Relaxed structures from a DFT study of the reaction H2 → H* + H* (dissociative adsorption) on bare amorphous InGaZnO4

They can include metastable forms, forms that only their symmetry keeps from distorting, and reference structures, such as a clean host or a free molecule. Many lattices were held, and may come from another functional. Learned potentials proposed many of the starting structures, and made any amorphous part.

A slab (12 Ga, 8 H, 12 In, 51 O and 12 Zn atoms), relaxed in r2SCAN+rVV10 with the first 49 atoms held:
95
Lattice="10.829 0 0 0.3179 10.7511 0 0 0 25" pbc="T T F"
H 6.159 1.301 6.038
H 9.985 6.903 6
O 6.706 1.677 6.732
H 1.831 8.44 6.737
O 10.09 6.826 6.95
O 8.868 9.608 7.05
H 6.772 5.285 7.134
O 2.513 8.651 7.381
H 3.297 10.146 7.561
Zn 3.717 7.121 7.902
Zn 6.086 3.032 8.03
O 6.423 4.947 7.963
O 2.601 5.678 8.016
In 7.698 0.346 8.124
Zn 0.766 6.134 8.088
Ga 9.493 8.29 8.071
O 3.888 10.652 8.162
O 5.386 7.717 8.442
O 4.489 2.702 9.114
O 0.259 7.92 9.051
O 1.716 3.176 9.243
Zn 1.709 9.127 9.236
Ga 4.83 9.322 9.173
O 7.258 2.042 9.269
In 2.622 1.39 9.402
H 9.552 5.044 9.396
O 10.501 5.272 9.447
O 6.345 10.305 9.376
O 8.415 7.617 9.45
In 3.377 4.463 9.578
In 6.727 6.307 9.645
O 9.246 10.389 9.787
O 0.994 0.127 9.881
O 3.435 8.629 10.243
In 5.629 1.426 10.6
O 8.09 4.944 10.619
O 4.987 5.459 10.582
Ga 10.218 0.599 10.681
O 9.913 2.411 10.734
Zn 8.079 2.971 10.749
In 10.23 7.105 10.838
In 7.68 9.351 10.783
In 0.573 3.853 10.89
O 3.678 0.929 11.12
O 2.184 5.177 11.183
Zn 4.381 7.154 11.381
O 6.287 7.765 11.385
O 6.467 2.804 11.964
Zn 2.419 8.977 11.968
O 0.6 8.448 11.934
O 6.553 0.059 12.013
O 10.438 5.534 12.206
O 8.81 8.292 12.235
Zn 5.685 4.552 12.299
O 1.497 2.458 12.436
Ga 8.705 4.975 12.43
O 9.966 0.299 12.515
Ga 2.937 1.267 12.818
O 3.238 7.32 12.926
Ga 7.116 7.498 13.101
Ga 10.232 9.275 13.089
In 2.363 5.395 13.239
O 7.163 5.652 13.184
O 9.05 3.409 13.339
O 2.902 10.243 13.305
O 4.264 4.586 13.619
In 6.458 1.219 13.669
In 10.656 1.97 13.671
O 4.384 1.696 13.902
O 5.801 8.363 14.274
Zn 3.882 8.501 14.369
O 8.326 7.803 14.616
O 10.746 9.573 14.832
O 6.562 2.941 14.943
Ga 4.712 3.297 14.868
O 1.246 4.743 14.87
O 1.427 1.497 15.025
Zn 1.873 10.389 15.015
Ga 8.32 3.357 15.076
O 7.53 10.726 15.234
O 9.396 1.896 15.409
Ga 7.096 9.009 15.413
O 2.555 8.736 15.736
O 8.899 4.928 15.914
Zn 0.807 8.123 15.87
Zn 9.08 0.145 16.084
Ga 8.694 6.768 16.051
In 1.99 3.053 16.259
Ga 10.822 5.037 16.254
O 3.94 3.343 16.472
O 10.474 6.857 16.579
O 7.411 7.876 17
O 0.552 3.833 17.435
H 9.488 10.013 17.361
H 7.757 8.339 17.777

A slab (12 Ga, 8 H, 12 In, 51 O and 12 Zn atoms), relaxed in r2SCAN+rVV10 with the first 49 atoms held:
95
Lattice="10.829 0 0 0.3179 10.7511 0 0 0 25" pbc="T T F"
H 6.159 1.301 6.038
H 9.985 6.903 6
O 6.706 1.677 6.732
H 1.831 8.44 6.737
O 10.09 6.826 6.95
O 8.868 9.608 7.05
H 6.772 5.285 7.134
O 2.513 8.651 7.381
H 3.297 10.146 7.561
Zn 3.717 7.121 7.902
Zn 6.086 3.032 8.03
O 6.423 4.947 7.963
O 2.601 5.678 8.016
In 7.698 0.346 8.124
Zn 0.766 6.134 8.088
Ga 9.493 8.29 8.071
O 3.888 10.652 8.162
O 5.386 7.717 8.442
O 4.489 2.702 9.114
O 0.259 7.92 9.051
O 1.716 3.176 9.243
Zn 1.709 9.127 9.236
Ga 4.83 9.322 9.173
O 7.258 2.042 9.269
In 2.622 1.39 9.402
H 9.552 5.044 9.396
O 10.501 5.272 9.447
O 6.345 10.305 9.376
O 8.415 7.617 9.45
In 3.377 4.463 9.578
In 6.727 6.307 9.645
O 9.246 10.389 9.787
O 0.994 0.127 9.881
O 3.435 8.629 10.243
In 5.629 1.426 10.6
O 8.09 4.944 10.619
O 4.987 5.459 10.582
Ga 10.218 0.599 10.681
O 9.913 2.411 10.734
Zn 8.079 2.971 10.749
In 10.23 7.105 10.838
In 7.68 9.351 10.783
In 0.573 3.853 10.89
O 3.678 0.929 11.12
O 2.184 5.177 11.183
Zn 4.381 7.154 11.381
O 6.287 7.765 11.385
O 6.467 2.804 11.964
Zn 2.419 8.977 11.968
O 6.557 0.062 12.011
O 0.612 8.414 11.991
O 10.436 5.523 12.2
O 8.83 8.29 12.189
Zn 5.683 4.553 12.297
O 1.506 2.474 12.434
Ga 8.695 4.993 12.431
O 9.988 0.294 12.54
Ga 2.927 1.266 12.804
O 3.23 7.312 12.92
Ga 7.12 7.512 13.123
Ga 10.214 9.252 13.091
In 2.353 5.389 13.234
O 7.144 5.655 13.171
O 9.023 3.409 13.322
O 2.872 10.255 13.298
O 4.253 4.574 13.612
In 6.399 1.181 13.68
In 10.664 2.036 13.657
O 4.349 1.685 13.918
O 5.786 8.381 14.253
Zn 3.896 8.472 14.359
O 8.356 7.824 14.563
O 1.207 4.712 14.831
O 6.538 2.899 14.945
Ga 4.694 3.295 14.87
O 10.684 9.587 14.885
O 1.38 1.497 15.048
Zn 1.895 10.407 15.021
Ga 8.28 3.39 15.059
O 7.472 10.64 15.228
O 9.397 1.949 15.419
Zn 9.027 0.11 15.55
Ga 7.036 8.888 15.534
O 2.529 8.733 15.686
Zn 0.839 8.043 15.833
O 8.852 4.959 15.866
Ga 8.601 6.823 16.118
Ga 10.749 5.039 16.197
In 1.959 3.082 16.262
O 3.911 3.341 16.468
O 10.457 6.856 16.513
O 7.458 7.919 17.029
O 0.49 3.849 17.396
H 9.194 9.987 17.577
H 9.636 10.597 17.675

A slab (12 Ga, 8 H, 12 In, 51 O and 12 Zn atoms), relaxed in r2SCAN+rVV10 with the first 49 atoms held:
95
Lattice="10.829 0 0 0.3179 10.7511 0 0 0 25" pbc="T T F"
H 6.159 1.301 6.038
H 9.985 6.903 6
O 6.706 1.677 6.732
H 1.831 8.44 6.737
O 10.09 6.826 6.95
O 8.868 9.608 7.05
H 6.772 5.285 7.134
O 2.513 8.651 7.381
H 3.297 10.146 7.561
Zn 3.717 7.121 7.902
Zn 6.086 3.032 8.03
O 6.423 4.947 7.963
O 2.601 5.678 8.016
In 7.698 0.346 8.124
Zn 0.766 6.134 8.088
Ga 9.493 8.29 8.071
O 3.888 10.652 8.162
O 5.386 7.717 8.442
O 4.489 2.702 9.114
O 0.259 7.92 9.051
O 1.716 3.176 9.243
Zn 1.709 9.127 9.236
Ga 4.83 9.322 9.173
O 7.258 2.042 9.269
In 2.622 1.39 9.402
H 9.552 5.044 9.396
O 10.501 5.272 9.447
O 6.345 10.305 9.376
O 8.415 7.617 9.45
In 3.377 4.463 9.578
In 6.727 6.307 9.645
O 9.246 10.389 9.787
O 0.994 0.127 9.881
O 3.435 8.629 10.243
In 5.629 1.426 10.6
O 8.09 4.944 10.619
O 4.987 5.459 10.582
Ga 10.218 0.599 10.681
O 9.913 2.411 10.734
Zn 8.079 2.971 10.749
In 10.23 7.105 10.838
In 7.68 9.351 10.783
In 0.573 3.853 10.89
O 3.678 0.929 11.12
O 2.184 5.177 11.183
Zn 4.381 7.154 11.381
O 6.287 7.765 11.385
O 6.467 2.804 11.964
Zn 2.419 8.977 11.968
O 6.559 0.063 12.01
O 0.611 8.414 11.992
O 10.436 5.523 12.2
O 8.83 8.292 12.189
Zn 5.685 4.554 12.296
O 1.51 2.476 12.432
Ga 8.695 4.995 12.431
O 9.99 0.295 12.541
Ga 2.93 1.267 12.806
O 3.232 7.311 12.921
Ga 7.124 7.516 13.124
Ga 10.213 9.252 13.092
In 2.357 5.386 13.235
O 7.145 5.658 13.171
O 9.023 3.41 13.321
O 2.878 10.253 13.296
O 4.256 4.571 13.614
In 6.409 1.184 13.679
In 10.668 2.043 13.654
O 4.356 1.68 13.916
O 5.796 8.388 14.255
Zn 3.904 8.478 14.354
O 8.365 7.822 14.564
O 1.208 4.708 14.832
O 6.543 2.899 14.948
Ga 4.697 3.29 14.87
O 10.689 9.587 14.886
O 1.384 1.495 15.04
Zn 1.892 10.403 15.016
Ga 8.284 3.394 15.06
O 7.487 10.645 15.225
O 9.407 1.957 15.422
Ga 7.051 8.894 15.534
Zn 9.041 0.119 15.554
O 2.534 8.731 15.68
Zn 0.847 8.035 15.828
O 8.857 4.961 15.87
Ga 8.61 6.826 16.123
Ga 10.754 5.035 16.204
In 1.961 3.074 16.26
O 3.913 3.332 16.467
O 10.466 6.853 16.517
O 7.471 7.926 17.031
O 0.495 3.841 17.4
H 9.221 10.023 17.583
H 9.615 10.666 17.675

A slab (12 Ga, 8 H, 12 In, 51 O and 12 Zn atoms), relaxed in r2SCAN+rVV10 with the first 49 atoms held:
95
Lattice="10.829 0 0 0.3179 10.7511 0 0 0 25" pbc="T T F"
H 6.159 1.301 6.038
H 9.985 6.903 6
O 6.706 1.677 6.732
H 1.831 8.44 6.737
O 10.09 6.826 6.95
O 8.868 9.608 7.05
H 6.772 5.285 7.134
O 2.513 8.651 7.381
H 3.297 10.146 7.561
Zn 3.717 7.121 7.902
Zn 6.086 3.032 8.03
O 6.423 4.947 7.963
O 2.601 5.678 8.016
In 7.698 0.346 8.124
Zn 0.766 6.134 8.088
Ga 9.493 8.29 8.071
O 3.888 10.652 8.162
O 5.386 7.717 8.442
O 4.489 2.702 9.114
O 0.259 7.92 9.051
O 1.716 3.176 9.243
Zn 1.709 9.127 9.236
Ga 4.83 9.322 9.173
O 7.258 2.042 9.269
In 2.622 1.39 9.402
H 9.552 5.044 9.396
O 10.501 5.272 9.447
O 6.345 10.305 9.376
O 8.415 7.617 9.45
In 3.377 4.463 9.578
In 6.727 6.307 9.645
O 9.246 10.389 9.787
O 0.994 0.127 9.881
O 3.435 8.629 10.243
In 5.629 1.426 10.6
O 8.09 4.944 10.619
O 4.987 5.459 10.582
Ga 10.218 0.599 10.681
O 9.913 2.411 10.734
Zn 8.079 2.971 10.749
In 10.23 7.105 10.838
In 7.68 9.351 10.783
In 0.573 3.853 10.89
O 3.678 0.929 11.12
O 2.184 5.177 11.183
Zn 4.381 7.154 11.381
O 6.287 7.765 11.385
O 6.467 2.804 11.964
Zn 2.419 8.977 11.968
O 6.56 0.062 12.013
O 0.614 8.412 11.987
O 10.434 5.524 12.201
O 8.831 8.291 12.19
Zn 5.683 4.551 12.295
O 1.51 2.477 12.424
Ga 8.691 4.998 12.432
O 9.989 0.295 12.545
Ga 2.926 1.267 12.803
O 3.232 7.31 12.922
Ga 7.122 7.523 13.129
Ga 10.219 9.247 13.085
In 2.352 5.385 13.234
O 7.14 5.663 13.171
O 9.018 3.412 13.32
O 2.869 10.256 13.295
In 10.671 2.057 13.65
O 4.25 4.564 13.606
In 6.389 1.177 13.682
O 4.346 1.683 13.919
O 5.79 8.398 14.255
Zn 3.899 8.47 14.362
O 8.357 7.829 14.572
O 1.201 4.7 14.825
O 6.537 2.89 14.945
Ga 4.693 3.294 14.874
O 10.687 9.585 14.884
O 1.384 1.5 15.033
Zn 1.897 10.409 15.022
Ga 8.275 3.392 15.06
O 7.47 10.642 15.243
Zn 9.025 0.121 15.441
O 9.403 1.953 15.414
H 5.737 5.745 15.574
Ga 7.038 8.885 15.554
O 2.527 8.734 15.683
Zn 0.841 8.041 15.845
O 8.856 4.956 15.864
Ga 8.595 6.818 16.128
Ga 10.751 5.038 16.199
In 1.955 3.072 16.268
H 5.672 5.626 16.312
O 3.907 3.325 16.47
O 10.455 6.853 16.509
O 7.434 7.892 17.035
O 0.495 3.853 17.4

A slab (12 Ga, 8 H, 12 In, 51 O and 12 Zn atoms), relaxed in r2SCAN+rVV10 with the first 49 atoms held:
95
Lattice="10.829 0 0 0.3179 10.7511 0 0 0 25" pbc="T T F"
H 6.159 1.301 6.038
H 9.985 6.903 6
O 6.706 1.677 6.732
H 1.832 8.44 6.737
O 10.09 6.826 6.95
O 8.868 9.608 7.05
H 6.772 5.285 7.134
O 2.513 8.651 7.381
H 3.297 10.146 7.561
Zn 3.717 7.121 7.902
Zn 6.086 3.032 8.03
O 6.423 4.947 7.963
O 2.601 5.678 8.016
In 7.698 0.346 8.124
Zn 0.766 6.134 8.088
Ga 9.493 8.29 8.071
O 3.888 10.652 8.162
O 5.386 7.717 8.442
O 4.489 2.702 9.114
O 0.259 7.92 9.051
O 1.716 3.176 9.243
Zn 1.709 9.127 9.236
Ga 4.83 9.322 9.173
O 7.258 2.042 9.269
In 2.622 1.39 9.402
H 9.552 5.044 9.396
O 10.501 5.272 9.447
O 8.415 7.617 9.45
O 6.345 10.305 9.376
In 3.377 4.463 9.578
In 6.727 6.307 9.645
O 9.246 10.39 9.787
O 0.994 0.127 9.881
O 3.435 8.628 10.243
In 5.629 1.426 10.6
O 8.09 4.944 10.619
O 4.987 5.459 10.582
Ga 10.218 0.599 10.681
O 9.913 2.411 10.734
Zn 8.079 2.971 10.749
In 10.23 7.105 10.838
In 7.68 9.351 10.783
In 0.573 3.853 10.89
O 3.678 0.929 11.12
O 2.184 5.177 11.183
Zn 4.381 7.154 11.381
O 6.286 7.765 11.385
O 6.467 2.804 11.964
Zn 2.419 8.978 11.968
O 6.559 0.063 12.011
O 0.612 8.414 11.991
O 10.437 5.524 12.2
O 8.831 8.291 12.189
Zn 5.683 4.553 12.298
O 1.508 2.478 12.433
Ga 8.695 4.996 12.43
O 9.991 0.296 12.541
Ga 2.928 1.269 12.804
O 3.231 7.312 12.92
Ga 7.12 7.514 13.125
Ga 10.214 9.253 13.09
In 2.353 5.389 13.235
O 7.144 5.656 13.172
O 9.023 3.412 13.322
O 2.872 10.257 13.296
O 4.253 4.573 13.613
In 6.404 1.183 13.68
In 10.666 2.042 13.655
O 4.353 1.683 13.915
O 5.788 8.385 14.255
Zn 3.898 8.475 14.358
O 8.358 7.822 14.565
O 1.208 4.715 14.835
O 6.54 2.9 14.946
Ga 4.695 3.293 14.87
O 10.688 9.588 14.884
O 1.382 1.5 15.043
Zn 1.893 10.408 15.017
Ga 8.282 3.394 15.06
O 7.479 10.644 15.227
O 9.401 1.953 15.419
Ga 7.041 8.892 15.534
Zn 9.034 0.115 15.55
O 2.53 8.735 15.683
Zn 0.843 8.04 15.829
O 8.854 4.96 15.872
Ga 8.603 6.825 16.123
Ga 10.751 5.04 16.205
In 1.96 3.081 16.262
O 3.913 3.335 16.468
O 10.46 6.858 16.517
O 7.464 7.926 17.031
O 0.494 3.847 17.401
H 9.178 9.982 17.568
H 9.594 10.61 17.673

A slab (12 Ga, 8 H, 12 In, 51 O and 12 Zn atoms), relaxed in r2SCAN+rVV10 with the first 49 atoms held:
95
Lattice="10.829 0 0 0.3179 10.7511 0 0 0 25" pbc="T T F"
H 6.159 1.301 6.038
H 9.985 6.903 6
O 6.706 1.677 6.732
H 1.831 8.44 6.737
O 10.09 6.826 6.95
O 8.868 9.608 7.05
H 6.772 5.285 7.134
O 2.513 8.651 7.381
H 3.297 10.146 7.561
Zn 3.717 7.121 7.902
Zn 6.086 3.032 8.03
O 6.423 4.947 7.963
O 2.601 5.678 8.016
In 7.698 0.346 8.124
Zn 0.766 6.134 8.088
Ga 9.493 8.29 8.071
O 3.888 10.652 8.162
O 5.386 7.717 8.442
O 4.489 2.702 9.114
O 0.259 7.92 9.051
O 1.716 3.176 9.243
Zn 1.709 9.127 9.236
Ga 4.83 9.322 9.173
O 7.258 2.042 9.269
In 2.622 1.39 9.402
H 9.552 5.044 9.396
O 10.501 5.272 9.447
O 6.345 10.305 9.376
O 8.415 7.617 9.45
In 3.377 4.463 9.578
In 6.727 6.307 9.645
O 9.246 10.389 9.787
O 0.994 0.127 9.881
O 3.435 8.629 10.243
In 5.629 1.426 10.6
O 8.09 4.944 10.619
O 4.987 5.459 10.582
Ga 10.218 0.599 10.681
O 9.913 2.411 10.734
Zn 8.079 2.971 10.749
In 10.23 7.105 10.838
In 7.68 9.351 10.783
In 0.573 3.853 10.89
O 3.678 0.929 11.12
O 2.184 5.177 11.183
Zn 4.381 7.154 11.381
O 6.287 7.765 11.385
O 6.467 2.804 11.964
Zn 2.419 8.977 11.968
O 0.571 8.477 11.918
O 6.604 0.097 11.976
O 10.429 5.548 12.209
Zn 5.706 4.575 12.303
O 1.52 2.507 12.426
Ga 8.687 5.015 12.439
O 8.757 8.309 12.385
O 9.992 0.334 12.545
Ga 2.914 1.271 12.799
O 3.185 7.309 12.903
Ga 10.228 9.302 13.068
In 2.364 5.37 13.228
O 7.156 5.705 13.186
Ga 7.077 7.564 13.204
O 8.999 3.39 13.265
O 2.783 10.284 13.287
In 6.388 1.248 13.618
O 4.276 4.603 13.623
In 10.689 2.088 13.652
O 4.334 1.703 13.903
O 5.671 8.572 14.005
Zn 3.823 8.474 14.369
O 1.206 4.656 14.789
O 6.523 2.933 14.931
Ga 4.681 3.306 14.874
O 10.637 9.563 14.875
Ga 8.276 3.363 15.019
O 7.926 7.822 15.022
Zn 1.87 10.423 15.048
O 1.383 1.51 15.05
O 7.456 10.729 15.135
Zn 8.993 0.114 15.375
O 9.408 1.942 15.389
Ga 6.645 9.122 15.493
O 8.892 4.922 15.736
O 2.46 8.732 15.672
Zn 0.79 8.021 15.827
Ga 10.747 5.035 16.134
In 1.956 3.079 16.285
Ga 8.49 6.679 16.354
O 3.912 3.318 16.479
O 10.407 6.837 16.457
O 5.64 8.969 16.966
O 0.491 3.889 17.382
H 5.574 9.782 17.476
H 7.757 6.791 17.696

A slab (12 Ga, 8 H, 12 In, 51 O and 12 Zn atoms), relaxed in r2SCAN+rVV10 with the first 49 atoms held:
95
Lattice="10.829 0 0 0.3179 10.7511 0 0 0 25" pbc="T T F"
H 6.159 1.301 6.038
H 9.985 6.903 6
O 6.706 1.677 6.732
H 1.831 8.44 6.737
O 10.09 6.826 6.95
O 8.868 9.608 7.05
H 6.772 5.285 7.134
O 2.513 8.651 7.381
H 3.297 10.146 7.561
Zn 3.717 7.121 7.902
Zn 6.086 3.032 8.03
O 6.423 4.947 7.963
O 2.601 5.678 8.016
In 7.698 0.346 8.124
Zn 0.766 6.134 8.088
Ga 9.493 8.29 8.071
O 3.888 10.652 8.162
O 5.386 7.717 8.442
O 4.489 2.702 9.114
O 0.259 7.92 9.051
O 1.716 3.176 9.243
Zn 1.709 9.127 9.236
Ga 4.83 9.322 9.173
O 7.258 2.042 9.269
In 2.622 1.39 9.402
H 9.552 5.044 9.396
O 10.501 5.272 9.447
O 6.345 10.305 9.376
O 8.415 7.617 9.45
In 3.377 4.463 9.578
In 6.727 6.307 9.645
O 9.246 10.389 9.787
O 0.994 0.127 9.881
O 3.435 8.629 10.243
In 5.629 1.426 10.6
O 8.09 4.944 10.619
O 4.987 5.459 10.582
Ga 10.218 0.599 10.681
O 9.913 2.411 10.734
Zn 8.079 2.971 10.749
In 10.23 7.105 10.838
In 7.68 9.351 10.783
In 0.573 3.853 10.89
O 3.678 0.929 11.12
O 2.184 5.177 11.183
Zn 4.381 7.154 11.381
O 6.287 7.765 11.385
O 6.467 2.804 11.964
Zn 2.419 8.977 11.968
O 6.549 0.064 12.014
O 0.618 8.419 11.976
O 10.411 5.523 12.184
O 8.834 8.318 12.194
Zn 5.681 4.55 12.298
O 1.561 2.459 12.386
Ga 8.681 4.985 12.429
O 10.046 0.35 12.579
Ga 2.943 1.249 12.809
O 3.24 7.289 12.938
Ga 7.143 7.51 13.123
Ga 10.235 9.297 13.056
In 2.374 5.342 13.226
O 7.135 5.65 13.176
O 8.988 3.4 13.337
O 2.943 10.22 13.29
O 4.258 4.549 13.611
In 6.394 1.191 13.678
In 10.817 2.285 13.759
O 4.344 1.651 13.961
O 5.865 8.403 14.28
Zn 3.963 8.487 14.332
O 0.973 4.447 14.492
O 8.424 7.745 14.553
Ga 4.592 3.276 14.903
O 10.715 9.553 14.876
O 6.483 2.889 14.997
Zn 1.878 10.36 14.953
O 1.442 1.458 15.064
Ga 8.229 3.379 15.06
O 7.591 10.638 15.176
Zn 9.145 0.207 15.36
O 9.469 2.047 15.505
Ga 7.177 8.878 15.53
O 2.583 8.72 15.664
Zn 0.911 8.007 15.799
O 8.902 4.887 15.928
Ga 10.826 4.934 15.928
Ga 8.704 6.777 16.118
O 3.693 3.488 16.417
O 10.596 6.722 16.407
In 2.142 2.311 16.853
O 7.595 7.901 17.03
O 0.614 3.849 17.303
H 10.722 3.499 17.839
H 1.907 1.206 18.141

A slab (12 Ga, 8 H, 12 In, 51 O and 12 Zn atoms), relaxed in r2SCAN+rVV10 with the first 49 atoms held:
95
Lattice="10.829 0 0 0.3179 10.7511 0 0 0 25" pbc="T T F"
H 6.159 1.301 6.038
H 9.985 6.903 6
O 6.706 1.677 6.732
H 1.832 8.44 6.737
O 10.09 6.826 6.95
O 8.868 9.608 7.05
H 6.772 5.285 7.134
O 2.513 8.651 7.381
H 3.297 10.146 7.561
Zn 3.717 7.121 7.902
Zn 6.086 3.032 8.03
O 6.423 4.947 7.963
O 2.601 5.678 8.016
In 7.698 0.346 8.124
Zn 0.766 6.134 8.088
Ga 9.493 8.29 8.071
O 3.888 10.652 8.162
O 5.386 7.717 8.442
O 4.489 2.702 9.114
O 0.259 7.92 9.051
O 1.716 3.176 9.243
Zn 1.709 9.127 9.236
Ga 4.83 9.322 9.173
O 7.258 2.042 9.269
In 2.622 1.39 9.402
H 9.552 5.044 9.396
O 10.501 5.272 9.447
O 8.415 7.617 9.45
O 6.345 10.305 9.376
In 3.377 4.463 9.578
In 6.727 6.307 9.645
O 9.246 10.39 9.787
O 0.994 0.127 9.881
O 3.435 8.628 10.243
In 5.629 1.426 10.6
O 8.09 4.944 10.619
O 4.987 5.459 10.582
Ga 10.218 0.599 10.681
O 9.913 2.411 10.734
Zn 8.079 2.971 10.749
In 10.23 7.105 10.838
In 7.68 9.351 10.783
In 0.573 3.853 10.89
O 3.678 0.929 11.12
O 2.184 5.177 11.183
Zn 4.381 7.154 11.381
O 6.286 7.765 11.385
O 6.467 2.804 11.964
Zn 2.419 8.978 11.968
O 0.572 8.478 11.92
O 6.595 0.094 11.973
O 10.429 5.549 12.209
Zn 5.713 4.576 12.297
O 1.526 2.498 12.42
Ga 8.689 5.013 12.439
O 8.758 8.312 12.385
O 10 0.335 12.547
Ga 2.923 1.27 12.804
O 3.185 7.309 12.898
Ga 10.229 9.303 13.071
In 2.374 5.367 13.228
O 7.16 5.707 13.186
Ga 7.082 7.566 13.209
O 9.006 3.386 13.263
O 2.81 10.273 13.296
In 6.393 1.241 13.621
O 4.287 4.607 13.617
In 10.702 2.091 13.653
O 4.342 1.71 13.908
O 5.682 8.562 14.044
Zn 3.82 8.515 14.325
O 1.212 4.64 14.78
O 6.537 2.927 14.93
Ga 4.699 3.314 14.873
O 10.659 9.561 14.876
O 1.409 1.507 15.043
Ga 8.289 3.355 15.019
O 7.953 7.811 15.016
Zn 1.88 10.419 15.06
O 7.491 10.702 15.094
Zn 9.014 0.117 15.386
O 9.431 1.943 15.394
Ga 6.678 9.115 15.522
O 8.913 4.911 15.736
O 2.485 8.726 15.678
Zn 0.807 8.019 15.827
Ga 10.769 5.022 16.135
In 1.98 3.07 16.288
Ga 8.519 6.669 16.343
O 3.925 3.389 16.473
O 10.429 6.828 16.459
O 5.83 9.195 17.093
O 0.515 3.882 17.386
H 5.51 8.346 17.411
H 7.759 6.77 17.673
